Relaxed surfaces of C3TaLuPbZr2 (P63mc)

Miller indices refer to the conventional cell with roughly a = 3.3 Å, c = 25.6 Å. A slab's termination, or an adsorbate's site, needn't be the most stable one. Unless it was free, the lattice is the bulk crystal's, which may come from another functional.

A (0001) slab (6 C, 2 Lu, 2 Pb, 2 Ta and 4 Zr atoms), relaxed in r2SCAN with the first 9 atoms held:
16
Lattice="3.3456 0 0 -1.6728 2.8974 0 0 0 38.2265" pbc="T T F"
Zr 1.673 0.966 12.745
C 0 0 14.071
Ta 0 1.932 15.24
C 1.673 0.966 16.54
Lu 0 0 17.803
Pb 0 1.932 20.423
Zr 0 0 22.94
C 1.673 0.966 24.077
Zr 0 1.932 25.548
Pb 1.673 0.966 7.407
Zr 0 0 10.137
C 0 1.932 11.279
C 0 0 26.872
Ta 1.673 0.966 28.044
C 0 1.932 29.35
Lu 0 0 30.632

A (10-10) slab (24 C, 8 Lu, 8 Pb, 8 Ta and 16 Zr atoms), relaxed in r2SCAN with the first 40 atoms held:
64
Lattice="3.3456 0 0 0 25.606 0 0 0 31.6584" pbc="T T F"
Ta 1.673 1.169 12.449
Zr 1.673 11.477 12.449
C 1.673 15.272 12.449
C 1.673 22.809 12.449
C 0 2.469 13.415
C 0 10.007 13.415
Ta 0 13.972 13.415
Pb 0 19.155 13.415
Zr 0 24.28 13.415
C 1.673 0 14.381
Lu 1.673 3.733 14.381
Zr 1.673 8.869 14.381
C 1.673 12.803 14.381
Lu 1.673 16.536 14.381
Zr 1.673 21.672 14.381
Ta 0 1.169 15.346
Pb 0 6.352 15.346
Zr 0 11.477 15.346
C 0 15.272 15.346
C 0 22.809 15.346
C 1.673 2.469 16.312
C 1.673 10.007 16.312
Ta 1.673 13.972 16.312
Pb 1.673 19.155 16.312
Zr 1.673 24.28 16.312
C 0 0 17.278
Lu 0 3.733 17.278
Zr 0 8.869 17.278
C 0 12.803 17.278
Lu 0 16.536 17.278
Zr 0 21.672 17.278
Ta 1.673 1.169 18.244
Pb 1.673 6.352 18.244
Zr 1.673 11.477 18.244
C 1.673 15.272 18.244
C 1.673 22.809 18.244
C 0 2.469 19.209
C 0 10.007 19.209
Ta 0 13.972 19.209
Zr 0 24.28 19.209
Pb 0 19.179 7.442
Lu 1.673 16.362 8.547
Zr 1.673 21.71 8.675
C 0 22.878 9.509
C 0 15.201 9.608
Pb 1.673 19.115 10.34
Zr 1.673 24.231 10.64
Ta 1.673 14.067 10.755
C 0 0.09 11.473
C 0 12.762 11.468
Lu 0 16.623 11.487
Zr 0 21.624 11.493
Lu 1.673 3.82 20.172
Zr 1.673 8.821 20.165
C 1.673 12.893 20.185
C 1.673 25.565 20.191
Ta 0 1.264 20.904
Zr 0 11.428 21.018
Pb 0 6.312 21.318
C 1.673 2.398 22.05
C 1.673 10.075 22.149
Zr 0 8.907 22.983
Lu 0 3.559 23.111
Pb 1.673 6.376 24.216

A (10-12) slab (24 C, 8 Lu, 8 Pb, 8 Ta and 16 Zr atoms), relaxed in r2SCAN with the first 40 atoms held:
64
Lattice="3.3456 0 0 0 26.2535 0 0 0 31.0617" pbc="T T F"
Zr 1.673 9.702 11.964
Lu 0 14.849 12.138
Ta 0 25.262 12.514
C 0 8.054 12.581
C 1.673 13.403 12.801
Zr 1.673 22.616 12.906
Zr 1.673 6.732 13.272
Zr 0 19.859 13.272
Ta 0 11.922 13.456
C 1.673 0.063 13.743
Pb 0 4.064 13.658
C 1.673 10.569 14.14
C 0 23.696 14.14
C 1.673 20.755 14.465
Pb 0 16.977 14.6
Zr 0 9.062 14.789
Lu 0 1.082 14.964
Lu 1.673 14.209 14.964
Ta 1.673 24.622 15.34
C 1.673 7.415 15.407
C 0 12.763 15.627
Zr 0 21.976 15.731
Zr 0 6.092 16.098
Zr 1.673 19.219 16.098
Ta 1.673 11.282 16.282
Pb 1.673 3.424 16.484
C 0 25.677 16.569
C 0 9.929 16.966
C 1.673 23.056 16.966
C 0 20.115 17.291
Pb 1.673 16.338 17.426
Zr 1.673 8.423 17.615
Lu 1.673 0.443 17.79
Lu 0 13.57 17.79
C 0 6.775 18.233
Ta 0 23.983 18.166
C 1.673 12.124 18.453
Zr 1.673 21.336 18.557
Zr 1.673 5.453 18.924
Ta 0 10.643 19.108
Zr 0 21.207 7.818
Pb 0 18.226 8.417
C 1.673 22.182 8.791
Lu 1.673 15.288 9.215
C 0 13.924 9.986
Zr 0 23.227 10.206
Zr 1.673 20.486 10.423
Ta 1.673 12.571 10.87
C 0 11.153 11.281
C 1.673 24.438 11.33
Pb 1.673 17.621 11.507
C 0 21.452 11.644
Pb 0 2.775 19.447
C 1.673 25.053 19.399
C 1.673 9.377 19.826
C 0 22.366 19.784
Zr 0 7.772 20.326
Lu 0 26.152 20.669
Ta 1.673 23.478 20.755
C 1.673 6.194 21.151
Zr 0 4.875 21.7
C 0 24.289 22.138
Pb 1.673 2.16 22.539
Lu 1.673 25.134 23.405

A (10-11) slab (24 C, 8 Lu, 8 Pb, 8 Ta and 16 Zr atoms), relaxed in r2SCAN with the first 42 atoms held:
64
Lattice="3.3456 0 0 1.6728 25.7694 0 0 0 31.7396" pbc="T T F"
C 1.673 14.415 11.982
C 3.346 24.792 12.184
C 3.346 9.074 12.349
Ta 3.346 13.015 12.795
C 1.673 21.905 12.829
Zr 1.673 7.836 13.181
Ta 3.346 0.076 13.275
Pb 3.346 18.165 13.378
C 1.673 11.745 13.623
Pb 3.346 5.226 13.858
Lu 1.673 15.453 14.043
Zr 3.346 23.258 13.954
C 1.673 1.259 14.381
Zr 3.346 10.319 14.434
Zr 1.673 20.557 14.621
C 3.346 14.089 14.861
C 1.673 24.467 15.063
C 1.673 8.749 15.228
Lu 3.346 2.406 15.483
Ta 1.673 12.689 15.674
C 3.346 21.579 15.708
Zr 3.346 7.51 16.06
Ta 3.346 25.519 16.154
Pb 1.673 17.839 16.257
C 3.346 11.419 16.502
Pb 1.673 4.9 16.737
Zr 1.673 22.932 16.833
Lu 3.346 15.128 16.922
C 3.346 0.933 17.26
Zr 1.673 9.993 17.313
Zr 3.346 20.232 17.5
C 1.673 13.763 17.74
C 3.346 24.141 17.942
C 3.346 8.423 18.107
Lu 1.673 2.08 18.362
Ta 3.346 12.363 18.553
C 1.673 21.253 18.587
Zr 1.673 7.184 18.939
Ta 1.673 25.193 19.033
C 1.673 11.093 19.381
Pb 3.346 4.574 19.616
Zr 3.346 22.606 19.712
Pb 3.346 18.83 7.441
Lu 1.673 15.909 8.227
Zr 1.673 21.203 8.95
C 3.346 14.643 9.155
C 3.346 22.266 9.906
Ta 1.673 13.386 10.176
Pb 1.673 18.453 10.318
C 3.346 12.028 10.757
Lu 3.346 15.857 11.174
Zr 1.673 23.489 11.189
Zr 1.673 10.642 11.646
Zr 3.346 20.815 11.752
C 1.673 0.623 20.137
Zr 3.346 9.616 20.078
C 1.673 23.763 20.823
C 1.673 8.124 21.07
Lu 3.346 1.866 21.271
Zr 3.346 6.865 21.744
Ta 3.346 24.977 21.658
Pb 1.673 4.301 22.841
C 3.346 0.176 22.939
Lu 1.673 1.155 24.102

A (10-13) slab (24 C, 8 Lu, 8 Pb, 8 Ta and 16 Zr atoms), relaxed in r2SCAN with the first 26 atoms held:
64
Lattice="3.3456 0 0 1.6728 27.0411 0 0 0 28.7549" pbc="T T F"
Pb 1.673 1.979 11.917
C 3.346 11.357 12.041
Ta 1.673 9.816 12.537
Lu 3.346 25.919 12.904
Ta 1.673 23.181 12.995
C 3.346 8.398 13.076
Zr 3.346 20.508 13.107
Zr 1.673 17.728 13.183
Zr 1.673 6.832 13.564
C 3.346 5.129 14.006
Pb 1.673 14.724 14.203
Lu 3.346 11.933 14.276
C 3.346 24.101 14.327
C 1.673 21.453 14.448
C 3.346 18.495 14.464
Zr 1.673 3.742 14.555
Pb 3.346 1.048 14.661
C 1.673 10.426 14.784
Ta 3.346 8.884 15.281
Lu 1.673 24.988 15.648
Ta 3.346 22.25 15.738
C 1.673 7.467 15.82
Zr 3.346 16.797 15.927
Zr 1.673 19.577 15.851
Zr 3.346 5.901 16.308
C 1.673 4.198 16.75
Zr 1.673 19.671 7.669
Zr 3.346 22.395 7.891
Pb 1.673 16.639 8.25
Lu 3.346 13.611 8.677
C 3.346 20.401 8.953
C 1.673 23.314 9.074
C 1.673 12.187 9.32
Ta 3.346 10.745 10.054
C 1.673 9.299 10.336
Zr 3.346 18.62 10.363
Zr 1.673 21.317 10.396
Ta 3.346 23.965 10.506
Zr 3.346 7.764 10.908
Pb 3.346 15.685 11.216
C 1.673 6.084 11.27
Lu 1.673 12.946 11.553
C 1.673 24.929 11.63
C 1.673 19.367 11.702
C 3.346 22.333 11.742
Zr 3.346 4.729 11.792
C 1.673 17.618 16.842
Lu 1.673 10.993 17.088
Pb 3.346 13.851 17.062
C 1.673 23.223 17.092
C 3.346 20.629 17.196
Zr 3.346 2.789 17.292
Pb 1.673 0.099 17.538
C 3.346 9.461 17.515
Ta 1.673 7.959 17.83
Ta 1.673 21.521 18.266
C 3.346 6.598 18.526
Lu 3.346 24.189 18.47
Zr 1.673 4.999 18.91
C 3.346 3.316 19.576
C 3.346 22.211 19.75
Zr 1.673 1.959 20.001
Pb 1.673 26.226 20.576
Lu 1.673 22.894 21.092

A (1 0 -1 13) slab (42 C, 14 Lu, 14 Pb, 14 Ta and 28 Zr atoms), relaxed in r2SCAN with the first 73 atoms held:
112
Lattice="3.3456 0 0 1.6728 45.5453 0 0 0 31.5348" pbc="T T F"
Zr 3.346 7.392 11.874
Zr 3.346 12.053 11.858
C 3.346 14.396 11.869
Zr 1.673 34.426 12.13
Pb 1.673 1.983 12.507
Zr 3.346 28.967 12.688
C 3.346 35.971 12.684
Pb 3.346 24.357 12.778
C 1.673 30.405 13.086
Ta 1.673 37.426 13.107
Lu 1.673 18.89 13.327
C 1.673 7.233 13.357
Ta 1.673 14.254 13.379
C 1.673 16.583 13.368
Zr 1.673 4.996 13.502
Zr 1.673 9.657 13.487
C 1.673 12 13.498
C 3.346 38.956 13.639
Zr 3.346 32.03 13.759
Lu 1.673 40.465 14.141
Pb 1.673 45.133 14.136
Zr 1.673 26.571 14.317
C 1.673 33.575 14.313
Pb 1.673 21.961 14.407
C 3.346 28.009 14.715
Ta 3.346 35.03 14.736
C 3.346 4.837 14.986
Ta 3.346 11.858 15.008
C 3.346 14.187 14.997
Lu 3.346 16.494 14.956
Zr 3.346 2.6 15.131
Zr 3.346 7.261 15.116
C 3.346 9.604 15.127
C 1.673 36.56 15.268
Zr 1.673 29.634 15.388
Lu 3.346 38.069 15.77
Pb 3.346 42.737 15.765
Zr 3.346 24.174 15.946
C 3.346 31.178 15.941
Pb 3.346 19.564 16.036
C 1.673 25.613 16.343
Ta 1.673 32.634 16.365
C 1.673 2.441 16.615
Ta 1.673 9.462 16.636
C 1.673 11.79 16.626
Lu 1.673 14.098 16.585
Zr 1.673 4.865 16.745
Zr 1.673 0.204 16.76
C 1.673 7.208 16.756
C 3.346 34.164 16.897
Zr 3.346 27.238 17.017
Lu 1.673 35.673 17.399
Pb 1.673 40.34 17.394
Zr 1.673 21.778 17.575
C 1.673 28.782 17.57
Pb 1.673 17.168 17.665
C 3.346 23.216 17.972
Ta 3.346 30.238 17.994
C 3.346 0.044 18.244
Lu 3.346 11.702 18.214
Ta 3.346 7.066 18.265
C 3.346 9.394 18.254
Zr 3.346 2.469 18.374
C 3.346 4.812 18.385
Zr 1.673 43.353 18.389
C 1.673 31.768 18.526
Zr 1.673 24.842 18.646
Lu 3.346 33.277 19.028
Zr 3.346 19.382 19.204
C 3.346 26.386 19.199
Pb 3.346 14.772 19.294
C 1.673 20.82 19.601
Ta 1.673 27.842 19.623
Pb 3.346 9.346 7.395
Zr 3.346 12.102 8.65
Pb 1.673 6.825 8.974
Pb 3.346 29.233 9.401
C 1.673 12.06 10.04
Zr 1.673 9.781 10.248
Zr 1.673 14.481 10.311
C 1.673 16.554 10.405
Pb 3.346 4.284 10.613
Pb 1.673 26.716 10.747
Zr 1.673 31.439 11.066
C 3.346 32.849 11.462
C 3.346 9.629 11.743
Ta 3.346 16.718 11.708
C 3.346 18.675 11.976
C 3.346 43.534 19.64
Zr 1.673 0.058 19.899
Ta 1.673 4.803 19.879
C 1.673 7.048 19.898
Lu 1.673 9.329 19.858
C 1.673 2.491 20.04
Zr 3.346 22.447 20.166
C 3.346 29.372 20.166
Lu 1.673 30.896 20.681
Zr 1.673 17.116 20.815
C 1.673 24.012 20.784
Ta 3.346 25.513 21.226
C 3.346 18.452 21.335
Ta 3.346 2.644 21.357
C 3.346 4.712 21.462
Lu 3.346 7 21.569
Zr 1.673 20.183 21.801
C 1.673 26.983 21.808
Lu 3.346 28.504 22.338
C 3.346 21.711 22.419
Ta 1.673 23.183 22.663
Lu 1.673 4.475 23.132
C 3.346 24.596 23.35
Lu 1.673 26.016 23.958

A (11-28) slab (42 C, 14 Lu, 14 Pb, 14 Ta and 28 Zr atoms), relaxed in r2SCAN with the first 44 atoms held:
112
Lattice="5.7947 0 0 0 28.8921 0 0 0 25.2907" pbc="T T F"
Zr 0 1.662 10.86
C 1.932 8.886 10.86
Zr 0 16.108 10.86
C 3.863 23.332 10.86
C 2.897 5.923 11.199
Pb 0.966 13.102 11.176
C 2.897 20.369 11.199
Pb 4.829 27.548 11.176
C 3.863 2.67 11.386
Lu 0 10.006 11.445
C 1.932 17.116 11.386
Lu 0 24.452 11.445
Ta 0.966 6.959 11.741
Ta 4.829 21.405 11.741
Zr 1.932 3.973 12.068
Zr 3.863 18.419 12.068
Zr 2.897 0.887 12.342
C 4.829 8.111 12.343
Zr 2.897 15.333 12.342
C 0.966 22.557 12.343
C 0 5.149 12.682
Pb 3.863 12.328 12.659
C 0 19.595 12.682
Pb 1.932 26.774 12.659
C 0.966 1.895 12.869
Lu 2.897 9.231 12.928
C 4.829 16.341 12.869
Lu 2.897 23.677 12.928
Ta 3.863 6.184 13.223
Ta 1.932 20.63 13.223
Zr 4.829 3.199 13.55
Zr 0.966 17.645 13.55
Zr 0 0.112 13.825
C 1.932 7.336 13.825
Zr 0 14.558 13.825
C 3.863 21.782 13.825
Pb 0.966 11.553 14.141
Pb 4.829 25.999 14.141
C 2.897 4.374 14.164
C 2.897 18.82 14.164
C 3.863 1.12 14.351
Lu 0 8.456 14.411
C 1.932 15.566 14.351
Lu 0 22.902 14.411
Zr 4.654 6.214 7.801
Zr 1.141 20.66 7.801
Zr 5.709 3.181 7.947
Zr 0.086 17.628 7.947
Pb 4.833 0.272 7.974
Pb 0.962 14.719 7.974
C 1.702 10.202 8.061
C 4.093 24.648 8.061
Lu 5.776 11.422 8.261
Lu 0.019 25.868 8.261
C 3.892 4.264 8.45
C 2.943 7.281 8.422
C 1.903 18.71 8.45
C 2.851 21.727 8.422
Ta 1.124 8.516 8.952
Ta 4.671 22.962 8.952
Zr 1.95 5.47 9.192
Zr 3.845 19.916 9.192
Zr 2.934 2.431 9.376
C 4.92 9.621 9.442
Pb 3.83 13.938 9.373
Zr 2.861 16.877 9.376
C 0.874 24.067 9.442
Pb 1.964 28.384 9.373
C 5.773 6.654 9.689
C 0.022 21.1 9.689
Lu 2.97 10.808 9.765
Lu 2.825 25.254 9.765
C 0.963 3.423 9.852
C 4.832 17.869 9.852
Ta 3.947 7.768 10.261
Ta 1.847 22.215 10.261
Zr 4.835 4.711 10.642
Zr 0.96 19.157 10.642
Ta 0.953 5.477 14.61
Ta 4.842 19.923 14.61
Zr 1.892 2.378 14.99
Zr 3.902 16.824 14.99
C 4.831 6.603 15.339
C 0.964 21.049 15.339
Zr 2.96 13.775 15.446
Zr 2.835 28.221 15.446
C 0.008 3.619 15.681
C 5.786 18.065 15.681
C 0.878 0.324 15.821
C 4.916 14.77 15.821
Lu 2.891 7.744 15.911
Pb 3.812 10.735 15.86
Lu 2.904 22.19 15.911
Pb 1.983 25.181 15.86
Ta 3.811 4.697 16.027
Ta 1.984 19.143 16.027
Zr 4.708 1.632 16.427
Zr 1.087 16.078 16.427
C 1.944 5.82 16.714
C 3.851 20.266 16.714
Zr 0.057 13.072 16.847
Zr 5.737 27.518 16.847
C 2.842 3.055 16.972
C 2.953 17.501 16.972
C 1.759 14.111 17.127
C 4.036 28.557 17.127
Ta 1.18 4.075 17.341
Pb 0.88 10.004 17.312
Ta 4.614 18.521 17.341
Pb 4.915 24.45 17.312
Lu 0.016 6.916 17.411
Lu 5.779 21.362 17.411

A (11-28) slab (42 C, 14 Lu, 14 Pb, 14 Ta and 28 Zr atoms), relaxed in r2SCAN with the first 46 atoms held:
112
Lattice="5.7947 0 0 0 28.8921 0 0 0 25.6178" pbc="T T F"
Zr 4.829 10.947 10.912
Zr 0.966 25.393 10.912
C 3.863 0.638 11.187
Zr 0 7.86 11.187
C 1.932 15.084 11.187
Zr 0 22.306 11.187
Pb 4.829 4.855 11.503
C 2.897 12.122 11.526
Pb 0.966 19.301 11.503
C 2.897 26.568 11.526
C 3.863 8.868 11.713
C 1.932 23.314 11.713
Lu 0 1.758 11.773
Lu 0 16.204 11.773
Ta 0.966 13.158 12.068
Ta 4.829 27.604 12.068
Zr 1.932 10.172 12.395
Zr 3.863 24.618 12.395
Zr 2.897 7.086 12.669
C 4.829 14.31 12.67
Zr 2.897 21.532 12.669
C 0.966 28.756 12.67
Pb 1.932 4.08 12.986
C 0 11.347 13.009
Pb 3.863 18.526 12.986
C 0 25.793 13.009
C 0.966 8.094 13.196
C 4.829 22.54 13.196
Lu 2.897 0.984 13.255
Lu 2.897 15.43 13.255
Ta 3.863 12.383 13.55
Ta 1.932 26.829 13.55
Zr 4.829 9.397 13.877
Zr 0.966 23.843 13.877
Zr 0 6.311 14.152
C 1.932 13.535 14.152
Zr 0 20.757 14.152
C 3.863 27.981 14.152
Pb 4.829 3.305 14.468
C 2.897 10.572 14.491
Pb 0.966 17.751 14.468
C 2.897 25.018 14.491
Lu 0 0.209 14.738
C 3.863 7.319 14.678
Lu 0 14.655 14.738
C 1.932 21.765 14.678
Ta 2.086 0.879 7.979
Zr 4.648 12.425 8.107
Zr 1.009 26.869 8.119
C 3.769 1.908 8.339
Pb 4.793 6.455 8.275
Zr 5.702 9.374 8.265
Pb 0.976 20.915 8.332
Zr 0.073 23.849 8.258
C 1.697 16.405 8.383
Lu 5.62 3.221 8.524
Lu 5.768 17.62 8.582
C 2.875 28.024 8.63
C 2.937 13.488 8.741
C 3.89 10.471 8.762
C 1.9 24.906 8.771
Ta 4.702 0.22 9.281
Ta 1.123 14.717 9.277
Zr 1.947 11.673 9.507
Zr 3.812 26.125 9.463
C 0.955 1.419 9.638
Pb 1.904 5.699 9.671
Zr 2.932 8.632 9.699
Pb 3.848 20.142 9.711
Zr 2.868 23.093 9.688
C 4.913 15.827 9.77
C 5.772 12.864 9.998
C 0.002 27.297 10.048
Lu 2.963 17.014 10.089
C 0.957 9.622 10.167
C 4.836 24.061 10.192
Lu 2.844 2.658 10.306
Ta 3.942 13.979 10.579
Ta 1.903 28.363 10.703
Ta 0.953 11.676 14.937
Ta 4.851 26.084 15.069
Zr 1.892 8.577 15.316
Zr 3.932 23.064 15.456
C 4.831 12.801 15.665
C 0.915 27.226 15.712
Zr 2.831 5.531 15.772
Zr 2.916 19.986 15.782
C 0.065 24.259 15.898
C 0.007 9.817 16.007
C 0.875 6.522 16.148
C 4.89 20.955 16.122
Pb 2.015 2.511 16.189
Lu 2.889 13.942 16.237
Pb 3.811 16.929 16.172
Lu 2.853 28.394 16.24
Ta 2.076 25.323 16.341
Ta 3.811 10.894 16.355
Zr 4.706 7.829 16.755
Zr 1.038 22.344 16.795
C 3.828 26.543 16.932
C 1.941 12.016 17.039
Zr 5.736 4.817 17.175
Zr 0.019 19.269 17.181
C 2.705 23.608 17.162
C 2.842 9.253 17.3
C 4.036 5.859 17.451
C 1.723 20.28 17.45
Pb 0.897 16.201 17.638
Pb 5.001 1.729 17.666
Ta 1.179 10.273 17.667
Lu 0.014 13.115 17.738
Lu 5.627 27.405 17.737

A (11-26) slab (42 C, 14 Lu, 14 Pb, 14 Ta and 28 Zr atoms), relaxed in r2SCAN with the first 42 atoms held:
112
Lattice="5.7947 0 0 0 27.5028 0 0 0 25.9466" pbc="T T F"
Ta 3.863 11.787 11.161
Ta 4.829 25.539 11.161
C 0.966 7.485 11.272
C 1.932 21.236 11.272
Pb 1.932 3.472 11.495
Pb 0.966 17.224 11.495
C 1.932 12.998 11.636
C 0.966 26.749 11.636
Zr 4.829 8.854 11.808
Zr 3.863 22.606 11.808
Lu 2.897 0.423 12.097
Lu 0 14.174 12.097
C 2.897 10.089 12.292
C 0 23.84 12.292
Zr 0 5.816 12.414
Zr 2.897 19.567 12.414
Ta 0.966 11.177 12.719
Ta 1.932 24.928 12.719
C 3.863 6.875 12.829
C 4.829 20.626 12.829
Pb 4.829 2.862 13.053
Pb 3.863 16.613 13.053
C 4.829 12.387 13.193
C 3.863 26.139 13.193
Zr 1.932 8.244 13.366
Zr 0.966 21.995 13.366
Lu 2.897 13.564 13.654
Lu 0 27.315 13.654
C 0 9.478 13.85
C 2.897 23.23 13.85
Zr 2.897 5.205 13.971
Zr 0 18.957 13.971
Ta 3.863 10.566 14.276
Ta 4.829 24.318 14.276
C 0.966 6.264 14.387
C 1.932 20.015 14.387
Pb 1.932 2.251 14.61
Pb 0.966 16.003 14.61
C 1.932 11.777 14.751
C 0.966 25.528 14.751
Zr 4.829 7.633 14.923
Zr 3.863 21.385 14.923
Zr 2.713 7.658 7.751
C 5.52 11.946 7.844
Zr 0.184 21.409 7.751
C 3.172 25.697 7.844
Pb 1.93 4.755 8.138
Pb 0.967 18.506 8.138
C 0.969 8.559 8.248
C 1.929 22.31 8.248
Ta 3.785 12.877 8.39
Ta 4.907 26.628 8.39
C 0.876 0.329 8.639
C 2.022 14.08 8.639
Lu 2.729 1.589 8.687
Zr 4.962 10.057 8.735
Lu 0.169 15.341 8.687
Zr 3.731 23.809 8.735
C 2.943 11.271 9.225
C 5.749 25.022 9.225
Zr 5.775 7.006 9.323
Zr 2.917 20.757 9.323
Ta 0.944 12.419 9.538
Ta 1.953 26.17 9.538
Pb 4.844 4.073 9.587
C 3.826 8.077 9.624
Pb 3.848 17.825 9.587
C 4.866 21.829 9.624
C 4.842 13.658 10.054
C 3.85 27.409 10.054
Zr 1.957 9.446 10.248
Zr 0.94 23.197 10.248
Lu 5.779 1.124 10.526
Lu 2.913 14.875 10.526
C 0.017 10.677 10.703
C 2.88 24.428 10.703
Zr 2.9 6.421 10.845
Zr 5.792 20.172 10.845
Lu 5.794 12.962 15.251
Lu 2.898 26.714 15.251
C 2.898 8.886 15.366
C 5.794 22.637 15.366
Zr 5.718 4.568 15.576
Zr 2.974 18.319 15.576
Ta 0.943 9.967 15.815
Ta 1.954 23.719 15.815
C 3.812 5.667 16.085
C 4.88 19.418 16.085
Pb 4.842 1.684 16.448
Zr 1.847 7.022 16.403
C 4.859 11.154 16.359
Pb 3.851 15.435 16.448
Zr 1.05 20.773 16.403
C 3.834 24.905 16.359
Lu 2.905 12.436 16.799
Lu 5.787 26.187 16.799
C 5.719 8.268 16.965
C 2.973 22.02 16.965
Ta 3.772 9.483 17.125
Ta 4.92 23.235 17.125
Zr 2.607 4.027 17.165
Zr 0.29 17.778 17.165
C 0.891 5.285 17.432
C 2.006 19.036 17.432
C 2.082 10.554 17.722
C 0.815 24.305 17.722
Zr 4.912 6.495 17.875
Zr 3.78 20.247 17.875
Pb 2.126 0.971 18.044
Pb 0.771 14.722 18.044
Lu 0.19 11.474 18.399
Lu 2.708 25.226 18.399

A (11-26) slab (42 C, 14 Lu, 14 Pb, 14 Ta and 28 Zr atoms), relaxed in r2SCAN with the first 42 atoms held:
112
Lattice="5.7947 0 0 0 27.5028 0 0 0 26.142" pbc="T T F"
Ta 0.966 13.619 11.161
Ta 1.932 27.37 11.161
C 3.863 9.316 11.272
C 4.829 23.068 11.272
Pb 4.829 5.304 11.495
Pb 3.863 19.055 11.495
C 3.863 1.078 11.636
C 4.829 14.829 11.636
Zr 1.932 10.686 11.808
Zr 0.966 24.437 11.808
Lu 0 2.254 12.097
Lu 2.897 16.006 12.097
C 0 11.92 12.292
C 2.897 25.672 12.292
Zr 2.897 7.647 12.414
Zr 0 21.398 12.414
Ta 3.863 13.008 12.719
Ta 4.829 26.76 12.719
C 0.966 8.706 12.829
C 1.932 22.457 12.829
Pb 1.932 4.693 13.053
Pb 0.966 18.444 13.053
C 0.966 0.467 13.193
C 1.932 14.219 13.193
Zr 4.829 10.075 13.366
Zr 3.863 23.827 13.366
Lu 2.897 1.644 13.654
Lu 0 15.395 13.654
C 2.897 11.31 13.85
C 0 25.061 13.85
Zr 0 7.037 13.971
Zr 2.897 20.788 13.971
Ta 0.966 12.398 14.276
Ta 1.932 26.149 14.276
C 3.863 8.095 14.387
C 4.829 21.847 14.387
Pb 4.829 4.083 14.61
Pb 3.863 17.834 14.61
C 4.829 13.608 14.751
C 3.863 27.36 14.751
Zr 1.932 9.465 14.923
Zr 0.966 23.216 14.923
C 0.274 0.024 7.843
Zr 5.576 9.525 7.756
Zr 3.081 23.24 7.751
Pb 4.858 6.605 8.078
Pb 3.868 20.332 8.129
C 4.826 24.14 8.25
C 3.819 10.455 8.256
Ta 2.008 0.957 8.389
Ta 0.805 14.742 8.378
C 3.772 2.159 8.638
Lu 5.621 3.43 8.691
C 4.915 15.819 8.658
Lu 3.069 17.145 8.733
Zr 0.834 25.639 8.733
Zr 2.009 11.828 8.804
C 0.019 13.109 9.208
C 2.851 26.855 9.226
Zr 2.883 8.831 9.323
Zr 0.02 22.587 9.323
Ta 4.851 0.501 9.536
Pb 1.959 5.911 9.577
C 0.951 9.968 9.635
Pb 0.968 19.66 9.565
C 1.97 23.66 9.624
Ta 3.992 14.246 9.768
C 1.945 15.45 9.99
C 0.951 1.739 10.052
Zr 4.841 11.28 10.247
Zr 3.838 25.029 10.247
Lu 2.88 2.957 10.526
Lu 0.058 16.74 10.54
C 2.897 12.493 10.718
C 5.778 26.26 10.702
Zr 0 8.267 10.819
Zr 2.895 22.003 10.845
Lu 2.9 14.814 15.235
Lu 0.002 1.042 15.251
C 5.767 10.702 15.386
C 2.896 24.469 15.364
Zr 2.848 6.404 15.598
Zr 0.076 20.157 15.579
Ta 3.847 11.832 15.838
Ta 4.852 25.552 15.812
C 0.94 7.47 16.059
C 1.98 21.258 16.085
Pb 1.963 3.489 16.427
C 1.976 13.034 16.372
Pb 0.936 17.281 16.447
Zr 3.949 22.611 16.404
C 0.938 26.735 16.355
Zr 4.832 8.843 16.54
Lu 2.892 0.512 16.8
Lu 0.039 14.254 16.784
C 2.84 10.111 16.906
C 0.077 23.855 16.965
Ta 2.023 25.067 17.123
Zr 5.579 5.807 17.174
Ta 0.8 11.218 17.211
Zr 3.19 19.622 17.161
C 3.836 6.934 17.386
C 4.905 20.879 17.434
C 4.865 12.477 17.669
C 3.715 26.131 17.722
Zr 2.008 8.437 17.918
Zr 0.883 22.084 17.876
Pb 5.03 2.787 18.04
Pb 3.692 16.619 17.987
C 0.265 9.571 18.253
Lu 3.051 13.399 18.378
Lu 5.607 27.055 18.396
